Relaxed structures from a DFT study of an adatom of Si on free-standing monolayer 2H-MoSe2

They can include metastable forms and reference structures, such as a clean host or a free molecule. Learned potentials proposed many of the starting structures, and made any amorphous part.

A slab (Mo36Se72Si, net moment 2 μB), relaxed in HSE06:
109
Lattice="19.6876 0 0 -9.8438 17.05 0 0 0 19" pbc="T T F"
Se -0.006 1.898 6.918
Se 3.283 1.894 6.893
Se 6.562 1.893 6.888
Se 9.841 1.893 6.886
Se 13.12 1.894 6.889
Se 16.398 1.9 6.895
Se -1.644 4.735 6.901
Se 1.643 4.73 6.9
Se 4.919 4.737 6.894
Se 8.2 4.738 6.886
Se 11.481 4.738 6.884
Se 14.763 4.741 6.889
Se -3.28 7.579 6.892
Se 0.002 7.57 6.9
Se 3.281 7.577 6.896
Se 6.56 7.579 6.89
Se 9.841 7.58 6.886
Se 13.125 7.581 6.886
Se -4.919 10.42 6.889
Se -1.637 10.417 6.893
Se 1.644 10.418 6.896
Se 4.922 10.421 6.896
Se 8.201 10.422 6.894
Se 11.485 10.421 6.888
Se -6.561 13.26 6.893
Se -3.278 13.259 6.891
Se 0.004 13.259 6.893
Se 3.289 13.263 6.9
Se 6.57 13.262 6.901
Se 9.844 13.259 6.893
Se -8.194 16.097 6.887
Se -4.921 16.102 6.893
Se -1.64 16.1 6.889
Se 1.641 16.101 6.892
Se 4.921 16.106 6.901
Se 8.197 16.106 6.918
Mo 3.288 0.003 8.544
Mo 6.566 -0.001 8.539
Mo 9.843 0 8.539
Mo 13.119 0.002 8.545
Mo 1.664 2.845 8.549
Mo 4.927 2.841 8.542
Mo 8.203 2.842 8.536
Mo 11.478 2.844 8.535
Mo 14.753 2.849 8.541
Mo 3.281 5.685 8.548
Mo 6.562 5.685 8.54
Mo 9.841 5.685 8.535
Mo 13.12 5.687 8.536
Mo 16.402 5.688 8.545
Mo -4.923 8.526 8.539
Mo -1.64 8.524 8.545
Mo 1.642 8.524 8.547
Mo 4.923 8.525 8.545
Mo 8.202 8.524 8.54
Mo 11.483 8.525 8.536
Mo -6.56 11.364 8.54
Mo -3.279 11.366 8.541
Mo 0.002 11.366 8.544
Mo 3.283 11.366 8.547
Mo 6.561 11.366 8.549
Mo 9.847 11.363 8.543
Mo -4.918 14.206 8.542
Mo -1.638 14.207 8.541
Mo 1.641 14.208 8.545
Mo 11.484 14.201 8.544
Mo -9.823 17.038 8.543
Mo 16.383 0.03 8.557
Mo 18.009 2.847 8.557
Mo -0.001 5.676 8.554
Mo 4.928 14.213 8.554
Mo 8.213 14.187 8.55
Se -0.04 1.88 10.239
Se 3.301 1.895 10.202
Se 6.569 1.894 10.189
Se 9.841 1.896 10.187
Se 13.111 1.901 10.191
Se 16.375 1.912 10.213
Se -1.652 4.746 10.202
Se 1.646 4.738 10.203
Se 4.927 4.737 10.192
Se 8.204 4.737 10.187
Se 11.48 4.739 10.185
Se 14.753 4.745 10.191
Se -3.285 7.582 10.193
Se 0 7.578 10.197
Se 3.284 7.579 10.197
Se 6.564 7.576 10.192
Se 9.843 7.577 10.187
Se 13.122 7.579 10.187
Se -4.921 10.419 10.19
Se -1.64 10.42 10.194
Se 1.641 10.419 10.196
Se 4.922 10.417 10.197
Se 8.205 10.414 10.193
Se 11.488 10.414 10.19
Se 9.853 13.244 10.203
Se -6.559 13.257 10.191
Se -3.278 13.259 10.192
Se 0 13.261 10.194
Se 3.281 13.262 10.197
Se 6.564 13.255 10.204
Se -8.188 16.094 10.199
Se -4.916 16.102 10.191
Se -1.639 16.102 10.19
Se 1.635 16.104 10.193
Se 4.908 16.107 10.201
Se 8.195 16.144 10.236
Si 18.934 0.436 12.116

A slab (Mo36Se72Si), relaxed in HSE06:
109
Lattice="19.6876 0 0 -9.8438 17.05 0 0 0 19" pbc="T T F"
Se 6.566 1.896 6.948
Se -8.19 16.11 6.925
Se -0.002 1.892 6.965
Se 3.282 1.896 6.951
Se 9.847 1.895 6.955
Se 13.128 1.893 6.966
Se 16.401 1.883 6.976
Se -1.644 4.726 6.969
Se 1.638 4.739 6.953
Se 4.923 4.739 6.951
Se 8.206 4.738 6.955
Se 11.485 4.737 6.961
Se 14.765 4.734 6.967
Se -3.286 7.575 6.964
Se -0.004 7.575 6.959
Se 3.281 7.58 6.955
Se 6.566 7.581 6.958
Se 9.844 7.58 6.966
Se 13.123 7.579 6.967
Se -4.933 10.421 6.969
Se -1.645 10.417 6.959
Se 1.64 10.419 6.955
Se 4.926 10.421 6.959
Se 8.209 10.426 6.972
Se 11.472 10.421 6.976
Se -6.565 13.261 6.965
Se -3.28 13.258 6.953
Se 0.002 13.26 6.955
Se 3.284 13.263 6.959
Se 6.57 13.265 6.962
Se 9.84 13.267 7.006
Se -4.92 16.103 6.951
Se -1.637 16.102 6.951
Se 1.645 16.104 6.958
Se 4.931 16.105 6.972
Se 8.207 16.096 7.006
Mo 6.566 0.003 8.598
Mo 9.844 0 8.604
Mo 16.388 0.002 8.636
Mo 1.646 2.848 8.604
Mo 4.926 2.843 8.598
Mo 8.204 2.842 8.602
Mo 11.483 2.841 8.611
Mo 14.763 2.842 8.62
Mo 18.039 2.831 8.622
Mo 0.001 5.681 8.61
Mo 3.281 5.684 8.603
Mo 6.563 5.684 8.604
Mo 9.843 5.682 8.611
Mo 13.123 5.682 8.615
Mo 16.405 5.682 8.616
Mo -1.643 8.524 8.61
Mo 1.639 8.525 8.605
Mo 4.922 8.524 8.607
Mo 8.2 8.524 8.617
Mo 11.484 8.522 8.62
Mo 14.764 8.524 8.616
Mo 9.836 11.35 8.636
Mo -3.282 11.368 8.61
Mo -0.001 11.366 8.605
Mo 3.279 11.365 8.606
Mo 6.558 11.371 8.616
Mo 13.112 11.365 8.622
Mo -4.914 14.21 8.604
Mo -1.64 14.207 8.603
Mo 1.64 14.209 8.607
Mo 4.924 14.202 8.616
Mo -8.189 14.27 8.606
Mo -9.783 17.032 8.606
Mo -6.566 17.048 8.6
Mo 3.279 17.048 8.617
Mo 8.17 14.189 8.651
Se 0.02 1.89 10.253
Se 3.288 1.896 10.25
Se 6.563 1.894 10.25
Se 9.839 1.893 10.256
Se 13.117 1.895 10.266
Se 16.395 1.905 10.279
Se -1.638 4.733 10.264
Se 1.645 4.737 10.257
Se 4.922 4.734 10.251
Se 8.2 4.733 10.256
Se 11.481 4.734 10.262
Se 14.763 4.74 10.267
Se -3.28 7.578 10.265
Se 0.001 7.578 10.258
Se 3.28 7.577 10.254
Se 6.557 7.572 10.259
Se 9.84 7.571 10.266
Se 13.127 7.573 10.267
Se -4.923 10.423 10.264
Se -1.64 10.42 10.258
Se 1.638 10.418 10.256
Se 4.914 10.415 10.261
Se 8.189 10.409 10.277
Se 11.488 10.404 10.279
Se 6.538 13.247 10.287
Se -6.556 13.281 10.253
Se -3.278 13.264 10.257
Se -0.002 13.26 10.254
Se 3.274 13.256 10.261
Se 9.875 13.284 10.32
Se -8.196 16.107 10.298
Se -4.917 16.108 10.25
Se -1.642 16.104 10.251
Se 1.633 16.1 10.259
Se 4.906 16.095 10.277
Se 8.238 16.118 10.32
Si 8.969 14.651 12.075

A slab (Mo36Se72Si), relaxed in HSE06:
109
Lattice="19.6876 0 0 -9.8438 17.05 0 0 0 19" pbc="T T F"
Se 0.003 1.903 6.694
Se 3.282 1.895 6.702
Se 6.563 1.895 6.7
Se 9.844 1.894 6.7
Se 13.125 1.895 6.702
Se 16.404 1.903 6.694
Se -1.64 4.734 6.706
Se 1.641 4.739 6.702
Se 4.922 4.737 6.701
Se 8.204 4.737 6.701
Se 11.485 4.737 6.701
Se 14.766 4.739 6.701
Se -3.28 7.578 6.704
Se 0 7.578 6.704
Se 3.281 7.579 6.703
Se 6.562 7.578 6.7
Se 9.844 7.578 6.701
Se 13.126 7.579 6.703
Se -4.921 10.42 6.704
Se -1.641 10.419 6.705
Se 1.64 10.42 6.704
Se 4.92 10.418 6.701
Se 8.203 10.42 6.702
Se 11.487 10.418 6.701
Se -6.563 13.262 6.705
Se -3.281 13.261 6.704
Se 0 13.26 6.704
Se 3.282 13.262 6.705
Se 6.556 13.254 6.693
Se 9.85 13.255 6.693
Se -8.194 16.102 6.694
Se -4.919 16.102 6.701
Se -1.641 16.102 6.702
Se 1.638 16.102 6.701
Se 4.913 16.101 6.694
Se 8.203 16.103 6.72
Mo 0.029 0.016 8.344
Mo 16.377 0.015 8.343
Mo 8.202 14.175 8.342
Mo 6.563 0.001 8.352
Mo 9.843 0.001 8.352
Mo 1.64 2.845 8.351
Mo 4.924 2.843 8.35
Mo 8.203 2.842 8.35
Mo 11.483 2.843 8.35
Mo 14.767 2.845 8.351
Mo 18.048 2.835 8.353
Mo -3.282 5.684 8.354
Mo 0.002 5.684 8.354
Mo 3.282 5.684 8.352
Mo 6.563 5.684 8.351
Mo 9.844 5.684 8.351
Mo 13.125 5.684 8.352
Mo -4.921 8.525 8.354
Mo -1.64 8.524 8.355
Mo 1.64 8.525 8.354
Mo 4.922 8.525 8.352
Mo 8.203 8.524 8.35
Mo 11.484 8.525 8.352
Mo -6.563 11.366 8.353
Mo -3.281 11.367 8.355
Mo 0 11.367 8.355
Mo 3.282 11.365 8.353
Mo 6.559 11.367 8.35
Mo 9.848 11.367 8.351
Mo -4.92 14.21 8.353
Mo -1.641 14.208 8.354
Mo 1.639 14.209 8.353
Mo 4.927 14.212 8.351
Mo 11.48 14.213 8.352
Mo -6.56 17.048 8.351
Mo 3.279 17.047 8.351
Se 0.006 1.896 10.007
Se 3.284 1.896 10
Se 6.563 1.896 10.001
Se 9.844 1.896 10.001
Se 13.123 1.896 10
Se 16.401 1.896 10.006
Se -1.64 4.732 10.002
Se 1.643 4.738 10.003
Se 4.923 4.736 10.001
Se 8.203 4.736 10
Se 11.484 4.736 10.001
Se 14.764 4.737 10.003
Se -3.281 7.577 10.005
Se 0 7.577 10.005
Se 3.282 7.578 10.002
Se 6.563 7.577 10.001
Se 9.843 7.577 10.001
Se 13.125 7.578 10.003
Se -4.922 10.42 10.004
Se -1.64 10.42 10.004
Se 1.641 10.42 10.004
Se 4.922 10.418 10.003
Se 8.203 10.418 10
Se 11.485 10.418 10.003
Se -6.565 13.263 10.001
Se -3.281 13.262 10.004
Se 0 13.262 10.004
Se 3.284 13.263 10.001
Se 6.562 13.257 10.006
Se 9.843 13.257 10.006
Se -8.198 16.106 10.006
Se -4.919 16.104 10.003
Se -1.641 16.104 10.002
Se 1.638 16.104 10.003
Se 4.917 16.105 10.006
Se 8.204 16.104 9.976
Si 8.19 16.079 12.307

A slab (Mo36Se72Si, charge -1, net moment 1 μB), relaxed in r2SCAN+rVV10:
109
Lattice="19.822 0 0 -9.911 17.1663 0 0 0 19" pbc="T T F"
Se -0.012 1.909 6.948
Se 3.299 1.905 6.922
Se 6.604 1.905 6.922
Se 9.907 1.905 6.919
Se 13.211 1.907 6.916
Se 16.5 1.918 6.88
Se -1.652 4.772 6.922
Se 1.654 4.763 6.93
Se 4.949 4.768 6.929
Se 8.254 4.77 6.921
Se 11.559 4.771 6.916
Se 14.865 4.772 6.916
Se -3.299 7.633 6.922
Se 0.002 7.622 6.935
Se 3.301 7.63 6.932
Se 6.603 7.632 6.926
Se 9.907 7.633 6.921
Se 13.215 7.634 6.919
Se -4.951 10.492 6.923
Se -1.647 10.489 6.928
Se 1.654 10.489 6.933
Se 4.954 10.493 6.932
Se 8.256 10.496 6.929
Se 11.563 10.495 6.921
Se -3.298 13.348 6.923
Se 0.004 13.348 6.928
Se -6.604 13.352 6.923
Se 3.311 13.354 6.935
Se 6.614 13.353 6.93
Se 9.91 13.356 6.922
Se -8.247 16.206 6.899
Se -4.954 16.21 6.923
Se -1.651 16.209 6.923
Se 1.652 16.208 6.923
Se 4.953 16.212 6.923
Se 8.251 16.223 6.948
Mo 9.911 -0.002 8.578
Mo 13.209 0.001 8.576
Mo 16.496 0.069 8.569
Mo 18.099 2.847 8.568
Mo 1.671 2.864 8.581
Mo 4.955 2.856 8.582
Mo 8.257 2.861 8.576
Mo 11.558 2.864 8.572
Mo 14.87 2.859 8.568
Mo -3.307 5.726 8.576
Mo 0.005 5.712 8.59
Mo 3.3 5.723 8.588
Mo 6.606 5.724 8.581
Mo 9.909 5.723 8.575
Mo 13.21 5.725 8.571
Mo -4.954 8.585 8.578
Mo -1.651 8.584 8.585
Mo 1.651 8.584 8.59
Mo 4.956 8.583 8.588
Mo 8.257 8.584 8.581
Mo 11.562 8.585 8.576
Mo -6.604 11.443 8.578
Mo -3.3 11.444 8.582
Mo 0.002 11.443 8.587
Mo 3.303 11.445 8.59
Mo 6.605 11.447 8.588
Mo 9.915 11.447 8.581
Mo -8.256 14.309 8.576
Mo -4.947 14.301 8.578
Mo -1.65 14.302 8.582
Mo 1.652 14.305 8.585
Mo 4.967 14.307 8.59
Mo 8.266 14.288 8.581
Mo -9.871 17.143 8.576
Mo -6.609 17.162 8.577
Mo -3.301 17.164 8.579
Se 3.308 1.902 10.245
Se 6.609 1.904 10.236
Se 9.911 1.909 10.231
Se 13.212 1.912 10.23
Se -1.667 4.757 10.23
Se 1.654 4.762 10.25
Se 4.956 4.765 10.238
Se 8.26 4.769 10.234
Se 11.562 4.769 10.229
Se 14.861 4.768 10.229
Se -3.306 7.628 10.237
Se -0.003 7.623 10.243
Se 3.304 7.629 10.246
Se 6.609 7.628 10.241
Se 9.911 7.629 10.234
Se 13.214 7.629 10.231
Se -4.955 10.49 10.236
Se -1.652 10.491 10.243
Se 1.652 10.491 10.247
Se 4.956 10.491 10.246
Se 8.262 10.492 10.238
Se 11.566 10.491 10.235
Se -3.3 13.35 10.24
Se -6.605 13.352 10.235
Se 0 13.352 10.243
Se 3.308 13.357 10.243
Se 6.614 13.353 10.25
Se 9.918 13.351 10.245
Se -8.248 16.206 10.246
Se -4.954 16.21 10.235
Se -1.651 16.212 10.236
Se 1.652 16.216 10.238
Se 4.958 16.231 10.23
Se -0.058 1.876 10.312
Se 16.512 1.911 10.275
Se 8.258 16.279 10.312
Si 18.967 0.5 12.12

A slab (Mo36Se72Si, charge -1, net moment 1 μB), relaxed in r2SCAN+rVV10:
109
Lattice="19.822 0 0 -9.911 17.1663 0 0 0 19" pbc="T T F"
Se 0.005 1.917 6.694
Se 3.306 1.908 6.703
Se 6.609 1.908 6.701
Se 9.913 1.908 6.701
Se 13.218 1.909 6.702
Se 16.518 1.919 6.693
Se -1.649 4.768 6.706
Se 1.654 4.772 6.704
Se 4.958 4.769 6.701
Se 8.262 4.77 6.702
Se 11.565 4.77 6.701
Se 14.868 4.772 6.704
Se -3.301 7.631 6.705
Se 0.002 7.63 6.705
Se 3.305 7.631 6.704
Se 6.609 7.631 6.701
Se 9.914 7.63 6.701
Se 13.219 7.632 6.703
Se -4.953 10.491 6.705
Se -1.649 10.491 6.707
Se 1.653 10.492 6.705
Se 4.956 10.49 6.703
Se 8.263 10.491 6.701
Se 11.567 10.49 6.703
Se 6.603 13.346 6.693
Se 9.921 13.345 6.693
Se -6.605 13.353 6.706
Se -3.302 13.352 6.705
Se 0.002 13.351 6.705
Se 3.308 13.353 6.706
Se -8.248 16.212 6.693
Se -4.951 16.212 6.704
Se -1.649 16.212 6.704
Se 1.652 16.213 6.704
Se 4.949 16.211 6.693
Se 8.263 16.214 6.727
Mo 16.486 0.023 8.348
Mo 8.263 14.265 8.347
Mo 0.038 0.021 8.351
Mo 3.306 -0.001 8.357
Mo 6.611 0.003 8.358
Mo 9.912 0.002 8.357
Mo 13.218 0.001 8.356
Mo -1.649 2.856 8.358
Mo 1.652 2.862 8.358
Mo 4.96 2.863 8.356
Mo 8.261 2.86 8.356
Mo 11.565 2.863 8.356
Mo 14.87 2.863 8.356
Mo -3.301 5.724 8.36
Mo 0.001 5.724 8.36
Mo 3.309 5.724 8.358
Mo 6.608 5.723 8.356
Mo 9.914 5.724 8.356
Mo 13.215 5.725 8.357
Mo -4.953 8.584 8.36
Mo -1.65 8.582 8.361
Mo 1.654 8.584 8.36
Mo 4.958 8.582 8.357
Mo 8.263 8.583 8.356
Mo 11.566 8.581 8.357
Mo -6.604 11.445 8.36
Mo -3.303 11.446 8.361
Mo 0.003 11.445 8.361
Mo 3.304 11.445 8.359
Mo 6.61 11.446 8.356
Mo 9.915 11.445 8.356
Mo -8.262 14.31 8.358
Mo -4.953 14.305 8.36
Mo -1.65 14.306 8.36
Mo 1.653 14.304 8.359
Mo 4.964 14.31 8.357
Se 0.007 1.911 10.019
Se 3.309 1.91 10.012
Se 6.61 1.91 10.013
Se 9.914 1.909 10.011
Se 13.216 1.91 10.011
Se 16.516 1.912 10.017
Se -1.649 4.766 10.013
Se 1.655 4.771 10.013
Se 4.959 4.769 10.012
Se 8.262 4.77 10.01
Se 11.564 4.77 10.012
Se 14.867 4.77 10.012
Se -3.302 7.63 10.016
Se 0.003 7.629 10.016
Se 3.308 7.63 10.013
Se 6.61 7.63 10.011
Se 9.913 7.629 10.012
Se 13.217 7.63 10.014
Se -4.954 10.491 10.016
Se -1.649 10.492 10.015
Se 1.654 10.492 10.015
Se 4.958 10.49 10.012
Se 8.262 10.49 10.011
Se 11.564 10.49 10.012
Se 6.61 13.347 10.016
Se 9.914 13.346 10.017
Se -6.608 13.354 10.013
Se -3.302 13.353 10.016
Se 0.002 13.352 10.015
Se 3.31 13.355 10.012
Se -8.252 16.216 10.019
Se -4.952 16.214 10.013
Se -1.649 16.215 10.013
Se 1.653 16.215 10.012
Se 4.953 16.217 10.016
Se 8.261 16.213 9.981
Si 8.275 16.213 12.307

A slab (Mo36Se72Si, charge -1, net moment 3 μB), relaxed in r2SCAN+rVV10:
109
Lattice="19.822 0 0 -9.911 17.1663 0 0 0 19" pbc="T T F"
Se 0.004 1.919 6.694
Se 3.304 1.91 6.702
Se 6.609 1.908 6.7
Se 9.911 1.91 6.7
Se 13.214 1.909 6.702
Se 16.516 1.918 6.694
Se -1.652 4.77 6.706
Se 1.653 4.774 6.702
Se 4.956 4.772 6.701
Se 8.259 4.77 6.7
Se 11.563 4.77 6.7
Se 14.867 4.774 6.702
Se -3.303 7.632 6.704
Se 0 7.633 6.704
Se 3.302 7.633 6.702
Se 6.607 7.631 6.701
Se 9.912 7.632 6.7
Se 13.215 7.632 6.703
Se -4.954 10.493 6.704
Se -1.652 10.493 6.705
Se 1.652 10.492 6.704
Se 4.953 10.491 6.701
Se 8.258 10.492 6.702
Se 11.566 10.49 6.702
Se 6.601 13.346 6.694
Se 9.917 13.347 6.695
Se -6.608 13.354 6.705
Se -3.303 13.352 6.704
Se 0.001 13.353 6.704
Se 3.304 13.354 6.707
Se -8.249 16.212 6.695
Se -4.952 16.214 6.702
Se -1.652 16.213 6.703
Se 1.649 16.213 6.701
Se 4.947 16.213 6.694
Se 8.259 16.215 6.728
Mo 0.034 0.022 8.35
Mo 16.484 0.021 8.349
Mo 3.307 0 8.356
Mo 6.609 0.003 8.357
Mo 9.911 0.002 8.357
Mo 13.211 -0.001 8.356
Mo 1.652 2.868 8.356
Mo 4.958 2.864 8.355
Mo 8.26 2.863 8.355
Mo 11.562 2.864 8.355
Mo 14.867 2.867 8.355
Mo 18.17 2.858 8.358
Mo -3.304 5.725 8.358
Mo 0.002 5.725 8.358
Mo 3.305 5.726 8.357
Mo 6.608 5.724 8.355
Mo 9.912 5.724 8.355
Mo 13.214 5.724 8.356
Mo -4.954 8.585 8.359
Mo -1.652 8.585 8.36
Mo 1.652 8.585 8.359
Mo 4.955 8.584 8.357
Mo 8.26 8.583 8.355
Mo 11.563 8.584 8.357
Mo -6.606 11.445 8.359
Mo -3.304 11.446 8.36
Mo 0.001 11.447 8.36
Mo 3.304 11.444 8.359
Mo 6.602 11.444 8.356
Mo 9.914 11.445 8.356
Mo -8.263 14.309 8.358
Mo -4.954 14.307 8.359
Mo -1.65 14.307 8.359
Mo 1.651 14.308 8.359
Mo 4.962 14.311 8.358
Mo 8.258 14.268 8.35
Se 0.007 1.916 10.016
Se 3.306 1.911 10.01
Se 6.609 1.91 10.011
Se 9.911 1.911 10.011
Se 13.212 1.91 10.01
Se 16.513 1.913 10.017
Se -1.652 4.768 10.012
Se 1.655 4.772 10.013
Se 4.957 4.771 10.01
Se 8.259 4.77 10.01
Se 11.562 4.77 10.011
Se 14.865 4.772 10.012
Se -3.303 7.631 10.014
Se 0.001 7.632 10.014
Se 3.304 7.631 10.013
Se 6.609 7.63 10.01
Se 9.911 7.631 10.011
Se 13.214 7.631 10.012
Se -4.955 10.493 10.014
Se -1.652 10.492 10.014
Se 1.653 10.492 10.014
Se 4.955 10.49 10.013
Se 8.258 10.49 10.01
Se 11.564 10.49 10.012
Se 6.606 13.345 10.018
Se 9.913 13.347 10.017
Se -6.609 13.354 10.012
Se -3.303 13.353 10.014
Se 0.001 13.354 10.015
Se 3.306 13.355 10.012
Se -8.251 16.216 10.016
Se -4.952 16.216 10.012
Se -1.652 16.215 10.012
Se 1.65 16.215 10.013
Se 4.949 16.218 10.017
Se 8.258 16.215 9.98
Si 8.253 16.217 12.306

A slab (Mo36Se72Si, charge -1, net moment 1 μB), relaxed in r2SCAN+rVV10:
109
Lattice="19.822 0 0 -9.911 17.1663 0 0 0 19" pbc="T T F"
Se 0.01 1.907 6.946
Se 3.319 1.916 6.88
Se 6.608 1.905 6.914
Se 9.912 1.903 6.916
Se 13.216 1.903 6.918
Se 16.521 1.903 6.92
Se -1.657 4.761 6.927
Se 1.65 4.768 6.921
Se 4.954 4.77 6.914
Se 8.26 4.769 6.912
Se 11.566 4.768 6.918
Se 14.87 4.766 6.926
Se -3.304 7.628 6.93
Se -0.005 7.62 6.933
Se 3.297 7.63 6.92
Se 6.604 7.632 6.916
Se 9.912 7.631 6.919
Se 13.216 7.63 6.923
Se -4.957 10.491 6.93
Se -1.657 10.487 6.93
Se 1.644 10.487 6.926
Se 4.949 10.49 6.921
Se 8.257 10.493 6.919
Se 11.563 10.494 6.926
Se -0.006 13.346 6.926
Se 3.295 13.346 6.92
Se 6.602 13.35 6.921
Se -6.617 13.351 6.928
Se -3.314 13.351 6.933
Se 9.909 13.355 6.92
Se -8.254 16.22 6.947
Se -4.956 16.21 6.921
Se -1.654 16.206 6.92
Se 1.649 16.206 6.92
Se 4.951 16.208 6.921
Se 8.244 16.204 6.897
Mo 6.61 -0.001 8.574
Mo 3.325 0.066 8.567
Mo 1.719 2.844 8.568
Mo 4.95 2.857 8.566
Mo 8.262 2.862 8.569
Mo 11.562 2.858 8.573
Mo 14.864 2.854 8.578
Mo 18.149 2.863 8.578
Mo -3.303 5.721 8.586
Mo -0.007 5.71 8.588
Mo 3.305 5.724 8.574
Mo 6.61 5.723 8.569
Mo 9.91 5.721 8.572
Mo 13.214 5.722 8.578
Mo -1.654 8.582 8.588
Mo 1.649 8.582 8.583
Mo 4.952 8.582 8.576
Mo 8.257 8.583 8.573
Mo 11.563 8.582 8.579
Mo 14.863 8.581 8.585
Mo -6.608 11.445 8.586
Mo -3.306 11.442 8.588
Mo -0.005 11.441 8.585
Mo 3.297 11.442 8.58
Mo 6.602 11.441 8.576
Mo 9.904 11.445 8.579
Mo -4.969 14.304 8.588
Mo -1.654 14.303 8.583
Mo 1.647 14.3 8.58
Mo 4.944 14.299 8.576
Mo 8.254 14.308 8.575
Mo 11.554 14.285 8.58
Mo 9.866 17.141 8.575
Mo -0.002 17.162 8.575
Mo 3.299 17.162 8.576
Mo 6.607 17.159 8.575
Se 6.608 1.91 10.227
Se 9.908 1.907 10.228
Se 13.211 1.902 10.233
Se 16.511 1.9 10.242
Se -1.657 4.76 10.248
Se 1.664 4.755 10.229
Se 4.959 4.767 10.227
Se 8.258 4.767 10.226
Se 11.56 4.766 10.231
Se 14.863 4.763 10.236
Se -3.306 7.627 10.243
Se 0 7.621 10.241
Se 3.304 7.626 10.235
Se 6.606 7.627 10.228
Se 9.908 7.627 10.231
Se 13.21 7.626 10.239
Se -4.958 10.488 10.244
Se -1.654 10.489 10.245
Se 1.649 10.489 10.24
Se 4.952 10.488 10.233
Se 8.253 10.489 10.233
Se 11.557 10.489 10.236
Se -0.003 13.35 10.24
Se 3.298 13.348 10.238
Se 6.602 13.35 10.233
Se 9.901 13.348 10.243
Se -6.616 13.35 10.248
Se -3.31 13.355 10.241
Se -4.961 16.229 10.229
Se -1.654 16.214 10.235
Se 1.648 16.21 10.233
Se 4.952 16.208 10.233
Se 8.245 16.204 10.245
Se 0.055 1.872 10.314
Se 3.309 1.909 10.273
Se -8.261 16.276 10.31
Si 0.856 0.488 12.12

A slab (Mo36Se72Si, charge -2), relaxed in r2SCAN+rVV10:
109
Lattice="19.822 0 0 -9.911 17.1663 0 0 0 19" pbc="T T F"
Se 3.282 1.894 7.215
Se 6.619 1.901 7.169
Se 9.931 1.906 7.186
Se 13.245 1.901 7.238
Se 1.652 4.795 7.173
Se 4.957 4.781 7.169
Se 8.275 4.777 7.183
Se 11.582 4.768 7.212
Se -3.305 7.614 7.23
Se -0.012 7.621 7.207
Se 3.301 7.64 7.185
Se 6.617 7.647 7.186
Se 9.921 7.645 7.212
Se 13.218 7.631 7.233
Se -4.968 10.496 7.229
Se -1.659 10.486 7.205
Se 1.647 10.492 7.195
Se 4.958 10.502 7.201
Se 8.269 10.519 7.239
Se -3.316 13.344 7.206
Se 0 13.345 7.195
Se 3.322 13.361 7.232
Se -4.932 16.199 7.173
Se -1.644 16.204 7.185
Se 1.663 16.208 7.201
Se -0.012 1.897 7.289
Se 16.532 1.858 7.312
Se -1.657 4.726 7.267
Se 14.888 4.74 7.254
Se 11.549 10.522 7.254
Se -6.645 13.367 7.267
Se 6.631 13.376 7.285
Se 9.876 13.387 7.313
Se -8.273 16.206 7.288
Se 4.989 16.22 7.285
Se 8.296 16.233 7.472
Mo 9.912 -0.001 8.845
Mo 4.98 2.874 8.819
Mo 8.269 2.859 8.831
Mo 1.636 2.951 8.849
Mo 3.305 5.733 8.839
Mo 6.611 5.731 8.831
Mo 4.955 8.583 8.845
Mo -1.653 14.298 8.85
Mo -6.536 17.108 8.849
Mo -3.293 17.161 8.838
Mo 14.87 2.846 8.932
Mo 11.563 2.859 8.866
Mo -3.301 5.724 8.904
Mo 0.029 5.727 8.874
Mo 9.917 5.725 8.855
Mo 13.221 5.714 8.885
Mo -4.95 8.586 8.884
Mo -1.65 8.588 8.87
Mo 1.646 8.585 8.85
Mo 8.258 8.583 8.867
Mo 11.56 8.592 8.885
Mo -6.604 11.445 8.904
Mo -3.298 11.443 8.87
Mo -0.004 11.441 8.855
Mo 3.295 11.43 8.863
Mo 6.586 11.424 8.888
Mo 9.9 11.454 8.933
Mo -4.936 14.325 8.873
Mo 1.636 14.304 8.863
Mo 4.947 14.299 8.928
Mo 3.276 17.157 8.887
Mo 0.099 0.056 8.991
Mo 18.164 2.832 8.97
Mo 8.224 14.27 9.035
Mo 11.537 14.313 8.969
Mo 6.56 17.154 9.035
Se 3.328 1.921 10.457
Se 6.615 1.913 10.484
Se 9.898 1.905 10.505
Se 1.681 4.815 10.546
Se 4.965 4.771 10.485
Se 8.255 4.765 10.493
Se 11.552 4.765 10.524
Se -3.294 7.642 10.543
Se 0.009 7.635 10.523
Se 3.305 7.629 10.501
Se 6.6 7.619 10.505
Se 9.903 7.621 10.524
Se 13.216 7.629 10.535
Se -4.939 10.492 10.543
Se -1.644 10.495 10.525
Se 1.639 10.481 10.514
Se 4.929 10.461 10.528
Se -0.014 13.345 10.514
Se 3.264 13.329 10.534
Se -3.293 13.356 10.523
Se -4.9 16.213 10.546
Se -1.651 16.213 10.501
Se 1.614 16.204 10.528
Se 13.181 1.899 10.555
Se -1.639 4.803 10.566
Se 14.865 4.776 10.562
Se 8.236 10.465 10.556
Se 11.569 10.485 10.562
Se -6.57 13.344 10.565
Se 6.535 13.262 10.609
Se 9.916 13.329 10.65
Se 4.842 16.194 10.609
Se 16.501 1.923 10.65
Se 0.029 2 10.665
Se -8.162 16.19 10.664
Se 7.761 15.927 11.067
Si 9.616 16.994 11.831
